Relaxed structures: amorphous Mo68Ta26Si6

A learned potential made each cell by melting and quenching, and DFT then relaxed it at 0 K.

A cell of the glass, with its volume free (68 Mo, 6 Si and 26 Ta atoms), relaxed in r2SCAN:
100
Lattice="11.82 0 0 0 11.82 0 0 0 11.82" pbc="T T T"
Mo 1.195 2.683 0.143
Si 8.357 3.033 0.106
Mo 9.168 5.65 0.147
Ta 6.192 4.778 0.186
Mo 11.52 10.146 0.163
Mo 10.417 0.932 0.431
Ta 2.127 7.724 0.478
Mo 4.974 7.779 0.833
Mo 2.757 10.345 0.766
Mo 0.295 5.288 0.93
Mo 8.882 10.095 0.976
Mo 3.414 5.319 1.1
Mo 5.801 10.366 1.11
Mo 6.253 1.839 1.237
Ta 7.732 7.389 1.415
Mo 0.867 0.329 1.488
Ta 10.816 7.929 1.511
Ta 3.85 0.766 1.752
Ta 10.449 3.46 1.781
Mo 8.78 1.411 2.296
Si 4.818 3.508 2.377
Mo 7.635 4.229 2.381
Ta 2.04 3.14 2.524
Mo 5.631 5.863 2.815
Mo 1.209 6.388 2.936
Mo 3.867 9.73 2.901
Mo 9.969 5.956 2.966
Ta 10.677 10.658 3.016
Mo 7.543 11.031 2.96
Ta 1.261 9.197 3.094
Mo 11.462 1.56 3.422
Mo 3.535 7.253 3.355
Mo 6.147 8.588 3.455
Mo 2.173 11.761 3.708
Mo 8.889 8.715 3.787
Ta 6.87 1.751 4.11
Mo 0.225 4.389 4.123
Mo 4.202 1.951 4.324
Mo 3.368 4.746 4.289
Ta 9.136 3.624 4.435
Mo 5.334 11.184 4.475
Ta 7.682 6.313 4.55
Mo 11.313 7.708 4.618
Mo 9.45 0.49 4.813
Mo 1.773 2.183 5.105
Mo 6.22 4.083 5.28
Mo 4.868 6.565 5.469
Mo 3.765 9.262 5.506
Ta 0.332 11.546 5.692
Mo 1.717 6.767 5.82
Ta 11.05 2.387 6.019
Mo 10.719 5.547 6.036
Mo 6.438 8.605 6.024
Ta 7.627 10.992 6.02
Mo 10.22 9.778 6.115
Mo 3.308 0.147 6.244
Mo 1.275 9.182 6.313
Mo 8.909 7.51 6.513
Mo 5.736 1.229 6.605
Mo 1.227 4.146 6.685
Ta 3.796 3.197 6.811
Si 8.43 4.768 6.831
Ta 8.253 2.049 6.893
Mo 9.974 0.113 7.745
Ta 6.394 6.179 7.705
Mo 11.22 7.882 7.701
Mo 1.197 1.248 7.754
Si 6.189 3.448 7.826
Ta 3.24 5.721 7.803
Mo 4.363 8.212 7.858
Mo 5.317 10.568 7.859
Mo 10.59 3.403 8.285
Mo 2.585 10.5 8.262
Ta 8.17 9.169 8.364
Mo 0.402 5.588 8.543
Mo 7.232 0.044 8.823
Mo 4.189 1.395 8.797
Mo 9.484 6.253 8.841
Mo 1.952 7.813 8.869
Mo 11.655 10.266 8.851
Ta 1.879 3.189 9.296
Ta 7.948 4.325 9.555
Mo 4.705 4.391 9.65
Mo 9.114 1.709 9.796
Mo 11.572 1.072 9.976
Si 9.477 10.94 10.213
Mo 6.409 2.247 10.282
Mo 4.376 6.832 10.286
Mo 6.999 6.993 10.282
Mo 4.066 9.444 10.468
Si 1.55 9.56 10.492
Ta 2.203 0.363 10.569
Ta 10.852 4 10.71
Mo 2.07 5.398 10.703
Mo 11.716 7.042 10.653
Mo 6.925 9.567 10.699
Mo 4.958 0.025 10.845
Ta 9.443 8.316 10.763
Ta 3.901 2.769 11.58
Mo 7.673 0.3 11.672

A cell of the glass, with its volume free (68 Mo, 6 Si and 26 Ta atoms), relaxed in r2SCAN:
100
Lattice="11.814 0 0 0 11.814 0 0 0 11.814" pbc="T T T"
Mo 3.234 3.465 0.005
Mo 11.046 4.283 0.09
Mo 3.817 7.826 0.28
Ta 3.692 10.73 0.441
Mo 6.166 3.828 0.536
Mo 4.83 1.495 0.557
Mo 1.332 8.889 0.579
Mo 8.676 5.668 0.673
Mo 6.35 6.836 0.783
Mo 2.318 1.352 1.123
Mo 8.633 8.659 1.07
Mo 6.419 11.326 1.224
Ta 10.879 10.141 1.314
Mo 8.83 2.896 1.607
Si 4.138 5.378 1.57
Ta 11.484 1.52 1.931
Mo 8.865 0 2.026
Mo 11.048 7.074 2.01
Ta 1.477 3.986 2.158
Mo 2.113 6.893 2.317
Mo 1.419 10.981 2.346
Mo 10.293 4.64 2.622
Mo 4.075 2.944 2.747
Mo 6.338 9.347 2.683
Mo 3.199 9.163 2.833
Mo 4.216 11.691 2.909
Ta 6.561 1.896 3.011
Ta 6.557 4.77 2.958
Mo 8.122 7.016 3.29
Ta 5.094 7.236 3.283
Mo 9.313 9.232 3.553
Mo 1.86 1.246 3.877
Mo 3.517 5.153 4.035
Ta 0.39 8.659 4.052
Mo 9.316 1.474 4.174
Mo 11.426 2.999 4.244
Ta 11.057 11.234 4.155
Mo 7.105 11.313 4.164
Mo 0.964 5.628 4.39
Mo 10.328 6.269 4.618
Mo 8.474 3.935 4.746
Mo 4.576 1.042 5.085
Mo 2.805 7.679 5.071
Ta 4.625 9.953 5.128
Mo 2.416 3.185 5.342
Mo 1.981 10.818 5.299
Mo 5.418 3.835 5.363
Ta 7.165 8.875 5.494
Mo 7.349 6.084 5.627
Si 4.858 6.373 5.778
Ta 7.12 1.813 5.931
Mo 9.685 8.235 6.09
Mo 9.08 11.45 6.196
Ta 0.02 1.128 6.26
Mo 0.053 4.212 6.482
Si 2.582 1.035 6.61
Mo 9.563 2.589 6.78
Ta 0.495 7.081 6.8
Mo 2.74 5.157 6.905
Mo 6.393 11.29 6.982
Ta 11.528 9.922 7.116
Mo 9.828 5.582 7.162
Mo 2.371 9.036 7.174
Mo 4.866 8.244 7.378
Ta 4.742 2.258 7.639
Mo 4.012 11.137 7.735
Mo 7.598 3.94 7.776
Ta 7.672 7.176 8.04
Mo 1.421 2.704 8.101
Ta 5.317 5.281 8.107
Mo 8.866 9.869 8.159
Ta 1.439 11.451 8.538
Si 10.429 7.771 8.627
Ta 10.485 0.393 8.708
Ta 7.709 1.073 8.774
Mo 10.83 3.027 9.03
Mo 2.989 6.839 8.988
Mo 6.455 9.751 8.97
Si 3.205 3.972 9.238
Ta 0.486 5.442 9.261
Mo 1.036 8.364 9.565
Ta 9.542 5.546 9.747
Si 5.473 7.523 9.77
Mo 3.538 9.545 9.862
Mo 3.095 1.205 10.022
Mo 5.63 3.024 10.039
Mo 5.422 0.065 10.064
Mo 10.861 9.858 10.221
Mo 6.983 5.523 10.292
Mo 8.285 8.007 10.478
Ta 8.531 3.251 10.605
Mo 0.811 2.543 10.906
Mo 4.395 5.517 10.863
Ta 8.377 10.8 10.899
Mo 10.935 7.302 11.317
Mo 0.939 11.426 11.334
Ta 10.299 1.045 11.366
Mo 6.017 9.328 11.532
Mo 1.592 5.939 11.727
Mo 7.422 1.379 11.777

A cell of the glass, with its volume free (68 Mo, 6 Si and 26 Ta atoms), relaxed in r2SCAN:
100
Lattice="11.8214 0 0 0 11.8214 0 0 0 11.8214" pbc="T T T"
Ta 11.695 2.686 0.074
Mo 9.465 4.14 0.114
Mo 4.531 4.945 0.123
Mo 1.979 4.568 0.209
Mo 5.284 7.483 0.153
Ta 5.976 9.888 0.381
Mo 11.617 9.925 0.365
Mo 9.875 7.635 0.64
Ta 2.704 9.153 0.581
Ta 8.859 10.558 0.615
Mo 6.547 0.586 0.837
Ta 4.149 2.326 0.926
Mo 8.923 1.879 1.424
Si 11.07 0.426 1.489
Mo 11.202 5.536 1.471
Ta 6.676 3.465 1.557
Mo 2.894 6.723 1.645
Mo 7.688 7.988 1.76
Ta 4.101 11.394 1.976
Mo 1.681 1.728 2.069
Mo 0.529 8.119 2.111
Mo 1.213 10.777 2.29
Mo 5.681 6.002 2.364
Si 0.982 4.115 2.555
Ta 8.537 5.169 2.66
Mo 3.421 4.42 2.817
Mo 5.003 8.726 2.776
Mo 10.189 9.842 2.784
Mo 10.705 2.749 2.906
Mo 7.099 10.323 3.109
Mo 6.469 1.22 3.326
Mo 9.04 0.344 3.49
Mo 10.108 7.161 3.503
Ta 4.06 2.083 3.796
Mo 2.772 8.951 3.791
Mo 1.159 6.392 3.914
Mo 11.653 0.419 3.993
Mo 7.024 7.202 4.208
Mo 6.108 4.189 4.282
Mo 2.279 11.814 4.319
Mo 8.424 2.965 4.419
Mo 10.91 4.698 4.516
Mo 3.767 6.433 4.465
Ta 0.207 9.359 4.671
Ta 4.853 11.141 4.797
Ta 1.276 2.834 4.878
Ta 9.111 8.545 5.414
Mo 8.533 5.461 5.829
Mo 6.702 9.682 5.757
Si 10.174 11.03 5.753
Mo 7.859 0.286 5.875
Mo 5.987 1.934 5.904
Si 5.708 6.012 5.88
Mo 10.634 1.984 5.988
Mo 3.894 4.012 6.035
Mo 11.272 6.854 5.967
Si 1.946 7.787 6.117
Mo 4.513 8.499 6.069
Mo 3.31 1.238 6.276
Mo 1.654 5.166 6.448
Mo 2.513 10.318 6.434
Mo 0.587 0.202 6.737
Si 8.483 3.074 6.972
Mo 11.442 9.324 7.291
Mo 7.109 7.203 7.449
Mo 6.105 4.242 7.514
Mo 10.88 4.523 7.476
Mo 3.874 6.505 7.593
Mo 5.297 11.218 7.644
Mo 1.666 2.862 7.683
Ta 8.359 9.721 7.82
Mo 9.625 7.117 7.986
Ta 9.785 0.198 8.232
Mo 4.543 2.284 8.333
Mo 7.159 1.452 8.451
Ta 0.676 6.985 8.491
Mo 2.765 8.877 8.469
Ta 2.804 0.266 8.765
Ta 5.58 8.728 8.89
Ta 8.168 4.782 9.059
Mo 10.069 2.875 9.175
Mo 3.453 4.565 9.174
Mo 0.358 1.474 9.297
Mo 5.763 6.019 9.629
Ta 0.803 10.407 9.576
Mo 0.66 4.596 9.751
Ta 10.212 9.19 9.898
Ta 7.374 10.933 10.011
Mo 10.215 5.953 10.185
Mo 5.871 3.226 10.43
Ta 3.127 7.011 10.376
Mo 4.012 10.212 10.395
Ta 7.844 7.946 10.485
Mo 5.046 0.708 10.599
Mo 2.634 2.482 10.575
Mo 10.551 0.24 10.835
Ta 8.232 1.792 10.778
Ta 0.531 7.326 11.29
Mo 1.851 0.213 11.681
Mo 7.393 5.629 11.812

A cell of the glass, with its volume free (68 Mo, 6 Si and 26 Ta atoms), relaxed in r2SCAN:
100
Lattice="11.8035 0 0 0 11.8035 0 0 0 11.8035" pbc="T T T"
Ta 3.185 0.127 0.007
Mo 0.102 0.601 0.034
Mo 7.536 0.648 0.034
Mo 6.632 3.215 0.084
Ta 8.108 9.516 0.094
Mo 0.734 7.806 0.27
Mo 9.674 2.272 0.435
Mo 10.508 5.312 0.367
Ta 3.252 9 0.809
Mo 0.507 3.063 1.049
Si 8.211 7.098 1.243
Ta 3.795 3.304 1.276
Mo 5.595 5.556 1.549
Ta 2.911 6.077 1.545
Mo 9.684 11.208 1.529
Ta 8.173 4.502 1.643
Mo 10.526 8.325 1.63
Mo 0.998 10.495 1.556
Mo 5.309 1.228 1.675
Mo 6.136 8.543 1.935
Mo 2.099 1.193 2.128
Mo 0.322 6.009 2.348
Ta 6.977 11.051 2.327
Ta 8.24 1.805 2.758
Mo 10.537 3.516 2.806
Ta 4.07 10.843 2.918
Mo 11.109 0.822 2.972
Mo 9.666 6.14 3.137
Mo 1.543 8.516 3.07
Mo 1.844 4.063 3.176
Mo 4.275 7.634 3.18
Ta 6.1 3.457 3.433
Mo 8.608 8.758 3.369
Mo 6.947 6.411 3.743
Mo 11.102 10.089 3.745
Mo 3.665 1.943 4.094
Mo 4.218 4.961 4.17
Mo 6.153 0.759 4.528
Mo 0.783 2.161 4.523
Si 8.551 4.164 4.463
Mo 11.222 7.577 4.533
Mo 6.098 9.476 4.482
Ta 1.732 11.268 4.454
Ta 8.825 11.459 4.481
Mo 2.199 6.539 4.735
Ta 11.373 4.683 5.043
Mo 10.004 2.118 5.34
Ta 3.406 9.125 5.256
Si 7.443 7.857 5.823
Mo 9.318 6.268 5.866
Mo 5.018 7.108 5.859
Mo 4.428 11.501 5.945
Mo 2.245 3.926 5.95
Mo 9.426 9.421 6.04
Mo 7.522 2.301 6.063
Mo 6.665 5.099 6.117
Mo 0.658 8.993 6.114
Mo 4.849 2.924 6.19
Ta 11.42 11.787 6.157
Ta 2.376 1.228 6.692
Mo 0.678 6.183 6.835
Mo 3.825 5.296 7.287
Ta 8.413 11.645 7.343
Mo 0.315 2.954 7.377
Ta 9.228 3.885 7.408
Ta 5.782 9.422 7.408
Mo 2.296 10.459 7.459
Si 10.449 7.79 7.627
Mo 5.769 1.062 7.745
Ta 2.77 7.782 7.718
Si 10.333 1.391 8.129
Ta 7.986 6.628 8.228
Mo 11.155 10.309 8.345
Mo 3.443 2.787 8.608
Ta 6.345 4.001 8.731
Mo 10.826 5.493 8.801
Mo 5.242 6.645 8.813
Mo 1.673 4.696 8.894
Mo 8.824 9.485 8.93
Mo 3.795 0.09 9.087
Mo 0.877 0.615 9.171
Mo 0.492 7.687 9.308
Mo 8.032 1.963 9.398
Mo 6.737 11.118 9.555
Ta 4.225 9.315 9.719
Si 6.752 8.449 9.806
Mo 11.036 2.913 10.115
Mo 9.547 0.104 10.236
Mo 8.831 4.397 10.307
Ta 1.657 9.956 10.315
Mo 5.191 1.798 10.536
Mo 2.765 7.07 10.489
Ta 9.61 7.408 10.537
Mo 4.293 4.688 10.686
Mo 2.115 2.481 10.779
Mo 7.086 6.007 10.951
Ta 10.933 9.899 11.1
Mo 1.301 5.075 11.373
Mo 5.114 7.443 11.605
Mo 5.459 10.558 11.792

A cell of the glass, with its volume free (68 Mo, 6 Si and 26 Ta atoms), relaxed in r2SCAN:
100
Lattice="11.8281 0 0 0 11.8281 0 0 0 11.8281" pbc="T T T"
Mo 11.029 5.686 0.11
Ta 9.571 8.455 0.103
Ta 4.711 1.75 0.361
Mo 3.762 6.564 0.399
Si 7.272 0.226 0.639
Mo 9.165 3.911 0.596
Si 8.049 6.489 0.976
Mo 9.74 11.091 1
Ta 2.971 11.27 1.081
Mo 1.695 5.186 1.3
Ta 7.298 9.567 1.432
Mo 2.006 2.23 1.499
Mo 7.244 2.48 1.615
Mo 10.594 1.684 1.729
Ta 4.431 4.264 1.718
Mo 4.672 9.111 1.71
Mo 5.81 6.906 1.979
Ta 1.982 8.785 2.016
Mo 0.013 7.208 2.276
Mo 11.638 4.023 2.418
Mo 5.423 11.637 2.409
Mo 7.155 4.829 2.71
Ta 0.681 11.294 2.656
Mo 10.301 9.256 2.796
Ta 9.777 5.828 2.88
Ta 3.207 6.61 3.094
Mo 7.983 0.238 3.168
Mo 5.275 2.273 3.273
Mo 8.093 7.788 3.415
Ta 9.239 2.904 3.639
Ta 3.095 1.083 3.803
Mo 2.795 3.942 3.824
Mo 0.407 2.17 3.938
Mo 10.495 0.155 4.193
Mo 6.564 9.82 4.21
Ta 3.419 10.038 4.229
Ta 0.838 5.785 4.55
Mo 5.542 7.476 4.469
Mo 5.122 4.932 4.649
Ta 0.372 9.186 4.762
Mo 6.962 2.842 4.962
Mo 9.182 9.914 5.036
Si 10.47 4.583 5.132
Mo 7.881 5.602 5.235
Mo 10.281 7.228 5.189
Mo 1.236 0.159 5.323
Mo 5.936 0.296 5.288
Mo 2.955 7.613 5.505
Mo 8.704 0.916 5.818
Mo 1.641 3.136 5.938
Ta 4.261 2.715 6.411
Ta 7.565 8.027 6.442
Si 3.824 0.023 6.491
Mo 4.986 9.55 6.538
Mo 11.168 2.211 6.807
Mo 1.993 9.98 6.773
Mo 8.967 3.509 6.869
Si 6.475 4.313 6.978
Ta 5.091 6.528 6.97
Ta 11.061 11.335 7.012
Mo 2.64 5.406 7.096
Mo 0.703 7.367 7.163
Mo 11.728 4.948 7.274
Mo 10.389 8.851 7.353
Ta 8.155 10.548 7.427
Mo 6.634 1.85 7.56
Mo 1.869 0.918 7.737
Mo 9.481 6.129 7.65
Mo 2.973 8.111 8.226
Mo 5.993 11.425 8.473
Mo 9.032 1.144 8.588
Mo 1.868 3.283 8.762
Mo 6.964 6.175 8.774
Mo 5.695 8.826 8.891
Mo 5.004 3.911 9.007
Mo 3.489 10.731 8.956
Mo 4.303 1.507 9.126
Mo 8.528 8.406 9.224
Mo 11.622 1.234 9.29
Mo 7.906 3.722 9.265
Mo 0.922 10.291 9.294
Mo 10.621 3.869 9.47
Ta 4.36 6.387 9.723
Ta 11.37 7.529 9.67
Mo 10.278 10.52 9.837
Mo 1.583 5.543 9.951
Mo 6.794 1.7 10.466
Ta 8.898 6.015 10.453
Mo 7.793 10.646 10.467
Mo 2.402 0.962 10.561
Ta 3.19 8.903 10.95
Mo 3.258 3.803 11.029
Mo 9.406 1.416 11.098
Mo 6.494 7.907 11.176
Mo 5.23 10.901 11.273
Ta 0.377 3.137 11.435
Ta 6.326 4.768 11.497
Si 1.246 7.257 11.749
Ta 0.248 0.3 11.771
Mo 0.273 9.502 11.81

A cell of the glass, with its volume free (68 Mo, 6 Si and 26 Ta atoms), relaxed in r2SCAN:
100
Lattice="11.8157 0 0 0 11.8157 0 0 0 11.8157" pbc="T T T"
Mo 9.046 2.122 0.211
Ta 11.399 10.243 0.158
Ta 7.275 4.603 0.297
Ta 8.579 9.088 0.408
Mo 2.228 11.486 0.383
Mo 4.004 8.986 0.475
Ta 2.737 6.553 0.59
Mo 1.625 2.28 0.685
Ta 11.066 7.518 0.995
Mo 5.05 11.613 0.993
Mo 6.036 2.449 1.207
Mo 3.523 3.892 1.386
Mo 7.645 11.562 1.489
Mo 0.92 4.785 1.64
Si 10.084 0.282 1.655
Ta 1.514 9.146 1.687
Ta 9.875 5 1.766
Mo 6.026 9.017 1.912
Mo 5.261 5.865 1.992
Mo 7.869 6.812 2.046
Mo 11.183 2.612 2.212
Mo 3.612 1.244 2.414
Mo 0.682 0.144 2.534
Mo 8.665 2.354 2.758
Ta 10.627 9.681 2.782
Mo 3.463 10.537 3.027
Ta 3.526 7.892 3.246
Mo 0.67 7.046 3.293
Mo 8.104 9.168 3.37
Si 2.731 5.429 3.492
Si 9.964 7.12 3.495
Ta 1.885 2.788 3.632
Mo 6.316 1.639 3.675
Mo 4.583 3.621 3.735
Mo 7.019 4.412 3.725
Ta 5.926 10.955 3.979
Mo 8.737 11.733 4.088
Mo 1.188 9.482 4.288
Mo 9.496 4.517 4.358
Mo 0.274 4.608 4.616
Mo 11.025 1.978 4.743
Mo 5.612 8.504 4.775
Mo 1.784 0.285 4.979
Ta 7.829 6.973 5.018
Si 11.187 11.255 4.959
Mo 5.092 5.939 5.116
Si 8.263 2.47 5.32
Mo 3.879 1.566 5.523
Mo 10.31 8.874 5.452
Mo 3.544 9.833 5.692
Ta 1.948 7.146 5.772
Mo 2.959 4.465 5.924
Mo 10.569 6.302 5.949
Mo 6.567 0.508 6.142
Ta 5.672 3.205 6.26
Ta 7.785 9.73 6.325
Mo 9.353 0.425 6.576
Mo 1.369 2.589 6.577
Mo 0.844 9.923 6.727
Mo 10.338 3.366 6.898
Ta 7.786 4.952 6.928
Si 0.693 5.11 7.137
Ta 6.032 7.637 7.291
Mo 0.03 0.648 7.371
Mo 2.837 11.713 7.504
Mo 8.994 7.53 7.675
Mo 4.787 5.483 7.825
Mo 5.405 10.223 7.82
Ta 7.774 2.141 7.892
Mo 0.16 7.733 7.995
Ta 2.924 8.713 8.081
Mo 10.11 10.193 8.11
Ta 3.414 3.166 8.401
Mo 5.103 0.951 8.577
Mo 10.452 5.626 8.689
Mo 7.632 11.425 8.704
Ta 2.45 6.012 9.044
Mo 0.225 3.362 9.08
Mo 10.042 1.382 9.323
Mo 6.074 3.565 9.281
Mo 7.066 6.143 9.447
Mo 7.64 8.851 9.361
Mo 0.636 10.581 9.382
Mo 1.815 1.267 9.488
Ta 8.815 3.858 9.707
Mo 4.664 7.936 9.836
Mo 10.436 8.418 10.031
Ta 3.516 10.763 10.007
Mo 7.007 1.428 10.747
Mo 1.692 8.579 10.687
Mo 9.279 11.15 10.687
Mo 2.113 4.07 10.807
Mo 4.697 5.048 10.791
Ta 0.333 6.143 10.785
Ta 6.236 10.345 10.922
Ta 4.088 1.889 11.089
Mo 9.026 6.501 11.078
Mo 11.581 1.07 11.43
Mo 10.893 3.862 11.37
Mo 6.299 7.393 11.638
